Relaxed surfaces of Ba2PtSn6 (P-3m1)

Miller indices refer to the conventional cell with roughly a = 7.0 Å, c = 6.0 Å. A slab's termination, or an adsorbate's site, needn't be the most stable one. Unless it was free, the lattice is the bulk crystal's, which may come from another functional.

A (10-10) slab (6 Ba, 3 Pt and 18 Sn atoms), relaxed in r2SCAN:
27
Lattice="6.0459 0 0 0 7.0907 0 0 0 32.1753" pbc="T T F"
Sn 1.775 0 8.041
Ba 1.076 3.545 8.101
Sn 4.165 1.571 8.931
Sn 4.165 5.52 8.931
Pt 0.017 0 10.205
Sn 1.936 1.745 10.989
Sn 1.936 5.346 10.989
Ba 4.987 3.545 11.966
Sn 4.119 0 12.064
Ba 1.043 0 14.046
Sn 1.878 3.545 14.078
Sn 4.152 1.833 15.091
Sn 4.152 5.258 15.091
Pt 0 3.545 16.088
Sn 1.893 1.833 17.085
Sn 1.893 5.258 17.085
Ba 5.003 0 18.129
Sn 4.168 3.545 18.098
Sn 1.927 0 20.111
Ba 1.059 3.545 20.209
Sn 4.11 1.745 21.187
Sn 4.11 5.346 21.187
Pt 6.029 0 21.971
Sn 1.881 1.571 23.244
Sn 1.881 5.52 23.244
Sn 4.271 0 24.134
Ba 4.97 3.545 24.074

A (11-21) slab (8 Ba, 4 Pt and 24 Sn atoms), relaxed in r2SCAN:
36
Lattice="9.3183 0 0 1.2249 9.2375 0 0 0 26.8839" pbc="T T F"
Sn 8.039 9.196 8.037
Sn 6.155 7.007 8.297
Sn 1.064 1.916 8.414
Ba 2.897 5.558 8.408
Ba 7.224 3.479 9.316
Sn 8.921 6.573 9.414
Pt 10.36 8.811 9.384
Sn 3.905 2.21 9.487
Sn 3.77 8.753 9.694
Sn 1.397 3.71 10.967
Sn 5.081 5.704 11.322
Sn 9.13 1.246 11.454
Ba 7.064 9.036 11.524
Pt 3.909 3.284 12.099
Sn 2.65 0.917 12.436
Sn 7.927 5.669 12.389
Ba 1.905 7.073 12.441
Sn 6.508 3.079 12.889
Sn 5.26 7.231 13.995
Sn 7.893 0.157 14.448
Ba 0.545 3.238 14.443
Sn 3.841 4.642 14.495
Pt 7.86 7.027 14.785
Ba 4.705 1.274 15.36
Sn 2.639 9.065 15.43
Sn 6.687 4.607 15.562
Sn 1.052 6.601 15.917
Sn 7.998 1.558 17.19
Sn 7.863 8.101 17.397
Pt 1.408 1.5 17.499
Sn 2.848 3.738 17.47
Ba 4.544 6.831 17.568
Ba 8.871 4.753 18.476
Sn 1.386 8.395 18.47
Sn 5.613 3.304 18.587
Sn 3.729 1.114 18.847

A (30-31) slab (12 Ba, 6 Pt and 36 Sn atoms), relaxed in r2SCAN:
54
Lattice="7.0907 0 0 -3.5453 19.149 0 0 0 26.5965" pbc="T T F"
Sn 0.002 15.961 8.23
Sn -1.513 13.315 8.26
Sn 1.516 13.314 8.264
Ba 3.546 16.656 8.281
Sn -1.546 9.033 8.662
Sn 1.54 9.031 8.662
Ba 3.543 6.133 8.872
Sn -0.002 6.568 9.013
Pt -0.002 11.134 9.11
Sn 3.549 2.6 9.872
Sn 1.991 0.063 10.087
Sn 5.104 0.062 10.087
Ba 0.001 3.197 10.118
Ba 3.546 11.579 10.605
Sn -1.79 14.981 10.829
Sn 1.789 14.979 10.831
Pt 0.001 17.042 10.839
Sn 0 12.572 11.281
Sn 3.547 8.264 11.706
Sn 1.815 5.82 11.967
Sn 5.275 5.817 11.969
Ba -0.001 9.033 12.045
Pt 3.543 3.729 12.445
Ba 3.547 17.532 12.615
Sn 1.805 1.651 12.709
Sn 5.285 1.652 12.712
Sn 0 18.367 13.16
Sn 3.545 14.023 13.436
Sn -1.805 11.591 13.887
Sn 1.805 11.589 13.885
Ba -0.001 14.859 13.982
Pt 3.548 9.512 14.152
Ba 0.001 4.208 14.551
Sn 1.816 7.424 14.628
Sn 5.276 7.422 14.63
Sn 3.543 4.978 14.89
Sn 0 0.67 15.315
Pt 3.544 15.349 15.757
Sn -1.756 17.41 15.768
Sn 1.756 17.411 15.765
Ba 3.544 1.662 15.991
Ba -0.001 10.045 16.479
Sn -1.991 13.179 16.51
Sn 1.987 13.18 16.509
Sn 3.542 10.641 16.724
Pt 0.002 2.107 17.486
Sn 0.002 6.674 17.584
Ba 3.547 7.109 17.724
Sn 1.546 4.209 17.935
Sn 5.551 4.21 17.935
Ba 0 15.735 18.316
Sn -2.032 19.075 18.337
Sn 2.029 19.076 18.333
Sn 3.544 16.43 18.366

A (0001) slab (12 Ba, 6 Pt and 36 Sn atoms), relaxed in r2SCAN:
54
Lattice="7.0907 0 0 0 12.2814 0 0 0 33.9377" pbc="T T F"
Pt 0 0.106 8.573
Ba 3.545 1.946 9.058
Ba 0 8.203 9.264
Sn 1.946 5.164 9.652
Sn 5.145 5.164 9.652
Sn 3.545 8.08 9.697
Sn 0 2.38 9.759
Sn 1.918 11.148 9.779
Sn 5.172 11.148 9.779
Sn 1.669 0.979 11.996
Sn 5.421 0.979 11.996
Sn 3.545 4.203 12.061
Sn 1.918 7.049 12.063
Sn 5.173 7.049 12.063
Sn 0 10.395 12.064
Ba 0 4.1 12.899
Ba 3.545 10.208 12.939
Pt 0 0.077 13.974
Pt 3.545 6.108 14.053
Ba 3.545 2.061 14.955
Ba 0 8.166 14.977
Sn 0 2.063 15.836
Sn 1.74 11.288 15.806
Sn 5.351 11.288 15.806
Sn 1.776 5.118 15.87
Sn 5.314 5.118 15.87
Sn 3.545 8.138 15.869
Sn 1.769 1.022 18.068
Sn 5.322 1.022 18.068
Sn 3.545 4.078 18.102
Sn 1.805 7.134 18.131
Sn 5.286 7.134 18.131
Sn 0 10.284 18.069
Ba 0 4.079 18.982
Ba 3.545 10.256 18.961
Pt 0 0.033 19.884
Pt 3.545 6.064 19.964
Ba 3.545 2.04 21.039
Ba 0 8.214 20.999
Sn 0 1.937 21.877
Sn 1.876 5.162 21.942
Sn 5.215 5.162 21.942
Sn 3.545 8.027 21.874
Sn 1.628 11.373 21.874
Sn 5.463 11.373 21.874
Sn 3.545 3.761 24.179
Sn 1.627 7.275 24.159
Sn 5.464 7.275 24.159
Sn 0 10.342 24.241
Sn 1.6 0.977 24.286
Sn 5.491 0.977 24.286
Ba 3.545 10.219 24.673
Ba 0 4.194 24.88
Pt 3.545 6.035 25.365

A (01-13) slab (24 Ba, 12 Pt and 72 Sn atoms), relaxed in r2SCAN with the first 46 atoms held:
108
Lattice="14.1814 0 0 3.5453 19.3889 0 0 0 27.2889" pbc="T T F"
Sn 1.723 2.242 11.541
Sn 5.367 2.242 11.541
Sn 8.814 2.242 11.541
Sn 12.458 2.242 11.541
Pt 3.545 7.72 11.73
Pt 10.636 7.72 11.73
Sn 5.367 13.197 11.918
Sn 8.814 13.197 11.918
Sn 12.458 13.197 11.918
Sn 15.905 13.197 11.918
Ba 7.091 9.992 12.087
Ba 14.181 9.992 12.087
Sn 3.545 18.795 12.472
Sn 10.636 18.795 12.472
Sn 3.545 10.199 12.902
Sn 10.636 10.199 12.902
Ba 7.091 19.002 13.287
Ba 14.181 19.002 13.287
Sn 5.367 15.797 13.456
Sn 8.814 15.797 13.456
Sn 12.458 15.797 13.456
Sn 15.905 15.797 13.456
Pt 7.091 1.885 13.644
Pt 14.181 1.885 13.644
Sn 1.822 7.363 13.833
Sn 5.269 7.363 13.833
Sn 8.913 7.363 13.833
Sn 12.359 7.363 13.833
Ba 3.545 4.157 14.002
Ba 10.636 4.157 14.002
Sn 7.091 12.96 14.387
Sn 14.181 12.96 14.387
Sn 7.091 4.364 14.817
Sn 14.181 4.364 14.817
Ba 3.545 13.168 15.202
Ba 10.636 13.168 15.202
Sn 1.822 9.962 15.371
Sn 5.269 9.962 15.371
Sn 8.913 9.962 15.371
Sn 12.359 9.962 15.371
Pt 7.091 15.44 15.559
Pt 14.181 15.44 15.559
Sn 1.723 1.528 15.748
Sn 5.367 1.528 15.748
Sn 8.814 1.528 15.748
Sn 12.458 1.528 15.748
Sn 2.173 5.878 7.848
Sn 12.002 5.884 7.838
Sn 14.177 3.933 7.861
Sn 5.24 5.544 7.999
Sn 8.937 5.545 8.003
Ba 3.389 2.478 8.412
Ba 10.79 2.478 8.416
Sn 14.184 10.384 8.448
Sn 7.087 10.204 8.482
Sn 7.088 2.342 9.004
Sn 5.001 8.112 9.339
Sn 9.183 8.117 9.334
Pt 14.181 1.963 9.515
Sn 1.936 8.221 9.47
Sn 12.242 8.223 9.471
Ba 3.568 11.322 9.508
Ba 10.612 11.325 9.505
Sn 9.077 19.159 9.826
Sn 12.187 19.159 9.824
Sn 5.088 19.077 9.867
Sn 16.178 19.077 9.871
Pt 14.185 12.451 10.049
Pt 7.086 12.315 10.062
Ba 3.549 15.932 10.393
Ba 10.638 15.969 10.419
Sn 3.561 5.273 10.525
Sn 10.618 5.276 10.523
Sn 14.179 15.521 10.784
Sn 7.097 15.551 10.813
Ba 14.179 5.48 11.235
Ba 7.09 5.447 11.308
Ba 3.546 17.712 15.981
Ba 10.638 17.68 16.054
Sn 3.539 7.609 16.476
Sn 10.638 7.638 16.505
Sn 7.075 17.887 16.764
Sn 14.2 17.883 16.766
Ba 7.088 7.228 16.896
Ba 14.179 7.19 16.87
Pt 10.633 10.709 17.24
Pt 3.55 10.844 17.227
Sn 5.548 4.083 17.422
Sn 8.639 4.082 17.418
Sn 1.559 4 17.463
Sn 12.63 4 17.465
Pt 7.091 1.807 17.774
Ba 7.068 11.837 17.781
Ba 14.205 11.834 17.784
Sn 8.7 14.938 17.819
Sn 12.575 14.936 17.818
Sn 5.635 15.047 17.95
Sn 15.634 15.042 17.954
Sn 14.184 1.429 18.284
Sn 10.633 12.775 18.841
Sn 3.549 12.955 18.807
Ba 3.702 1.293 18.876
Ba 10.483 1.292 18.873
Sn 5.396 17.615 19.289
Sn 15.88 17.614 19.286
Sn 8.463 17.281 19.44
Sn 10.641 19.227 19.428
Sn 12.816 17.275 19.451

A (21-30) slab (10 Ba, 5 Pt and 30 Sn atoms), relaxed in r2SCAN:
45
Lattice="6.0459 0 0 0 18.7602 0 0 0 28.8447" pbc="T T F"
Sn 1.748 0.59 8.138
Sn 4.233 17.673 8.433
Ba 1.064 3.956 9.164
Sn 4.17 1.869 9.412
Sn 1.874 16.895 10.13
Pt 6.029 0.067 10.255
Sn 1.801 7.276 10.302
Sn 4.192 5.51 10.59
Ba 4.93 14.967 10.649
Sn 1.95 1.41 11.446
Ba 1.134 10.585 11.491
Sn 4.198 8.47 11.656
Sn 4.058 18.101 11.883
Pt 0.036 6.544 12.34
Sn 1.974 4.685 12.502
Sn 1.836 14.011 12.456
Sn 4.195 12.164 12.807
Ba 4.998 2.729 12.92
Sn 1.936 7.996 13.643
Ba 1.037 17.401 13.716
Sn 4.134 6.023 14.115
Sn 4.064 15.258 14.065
Pt 0 13.4 14.422
Sn 1.912 2.017 14.729
Sn 1.982 11.543 14.779
Ba 5.009 9.4 15.129
Sn 4.109 0.044 15.201
Ba 1.048 5.311 15.925
Sn 1.851 14.637 16.038
Sn 4.072 3.355 16.342
Sn 4.21 12.79 16.388
Pt 6.01 1.496 16.505
Sn 1.988 8.699 16.962
Sn 1.848 18.331 17.189
Sn 4.096 6.63 17.398
Ba 4.912 16.216 17.354
Ba 1.116 11.833 18.195
Sn 1.854 2.53 18.255
Sn 4.245 0.764 18.543
Pt 0.017 7.973 18.59
Sn 4.172 9.906 18.715
Sn 1.876 6.171 19.432
Ba 4.982 4.084 19.68
Sn 1.813 9.127 20.411
Sn 4.297 7.45 20.707

A (11-22) slab (10 Ba, 5 Pt and 30 Sn atoms), relaxed in r2SCAN:
45
Lattice="9.3183 0 0 0 12.2814 0 0 0 26.73" pbc="T T F"
Sn 0.134 4.781 7.781
Ba 4.782 8.413 8.059
Sn 2.817 5.493 8.614
Sn 2.335 11.038 8.62
Sn 8.05 7.314 8.899
Sn 7.299 0.517 8.991
Sn 1.457 8.147 9.275
Pt 4.798 11.517 9.439
Ba 6.329 4.109 9.545
Ba 1.991 2.117 10.028
Sn 6.829 10.052 10.338
Sn 0.187 5.323 10.686
Sn 0.154 11.329 10.744
Pt 2.556 6.547 11.223
Sn 5.237 1.05 11.337
Sn 5.216 7.172 11.399
Sn 8.14 1.834 11.734
Ba 3.448 10.188 12.052
Sn 3.77 4.303 12.353
Ba 8.73 8.218 12.671
Sn 6.643 5.068 12.936
Sn 6.785 11.299 13.138
Pt 0 0 13.365
Sn 2.534 0.983 13.592
Sn 2.675 7.214 13.794
Ba 0.588 4.063 14.059
Sn 5.549 7.979 14.377
Ba 5.871 2.093 14.678
Sn 1.178 10.448 14.996
Sn 4.102 5.109 15.331
Sn 4.082 11.232 15.393
Pt 6.762 5.734 15.507
Sn 9.165 0.953 15.986
Sn 9.131 6.958 16.044
Sn 2.489 2.229 16.392
Ba 7.328 10.165 16.702
Ba 2.99 8.173 17.185
Pt 4.52 0.764 17.291
Sn 7.861 4.135 17.455
Sn 2.019 11.764 17.739
Sn 1.268 4.967 17.831
Sn 6.983 1.244 18.11
Sn 6.501 6.788 18.116
Ba 4.536 3.869 18.671
Sn 9.184 7.5 18.949

A (12-32) slab (12 Ba, 6 Pt and 36 Sn atoms), relaxed in r2SCAN with the first 18 atoms held:
54
Lattice="9.3183 0 0 1.4729 15.3459 0 0 0 26.0075" pbc="T T F"
Sn 5.395 12.542 11.582
Sn 2.86 3.745 11.741
Sn 8.181 11.38 11.69
Ba 2.018 0.219 12.108
Pt 5.396 2.758 12.083
Ba 8.774 5.298 12.059
Sn 7.931 1.772 12.426
Sn 4.084 9.483 12.477
Sn 6.869 8.32 12.585
Sn 2.697 6.249 13.423
Sn 5.483 5.086 13.531
Sn 1.635 12.797 13.582
Ba 10.111 9.271 13.949
Pt 4.171 11.811 13.924
Ba 7.549 14.35 13.899
Sn 1.386 3.189 14.318
Sn 6.706 10.824 14.267
Sn 4.171 2.027 14.426
Sn 2.142 7.82 7.409
Sn 9.376 9.688 7.99
Sn 7.471 0.722 8.187
Ba 3.249 2.343 8.414
Sn 8.373 6.958 8.422
Ba 7.501 12.718 8.446
Sn 1.477 5.307 8.918
Sn 4.451 14.164 8.88
Pt 2.138 15.323 9.223
Sn 6.496 3.293 9.606
Sn 9.35 2.508 9.86
Sn 5.705 9.964 9.942
Ba 4.745 6.494 10.221
Ba 2.254 11.57 10.174
Sn 1.423 7.97 10.373
Pt 8.243 8.977 10.417
Sn 5.334 0.411 10.524
Sn 9.517 14.473 10.868
Sn 0.05 0.096 15.139
Sn 4.233 14.158 15.484
Pt 1.324 5.592 15.591
Sn 8.143 6.599 15.635
Ba 7.312 2.999 15.833
Ba 4.822 8.075 15.786
Sn 3.861 4.605 16.066
Sn 9.535 12.061 16.148
Sn 3.07 11.276 16.401
Pt 8.901 14.592 16.784
Sn 5.116 0.405 17.128
Sn 8.089 9.262 17.09
Ba 2.065 1.851 17.561
Sn 1.193 7.611 17.586
Ba 6.318 12.226 17.594
Sn 2.095 13.847 17.821
Sn 9.508 4.881 18.018
Sn 7.424 6.75 18.599
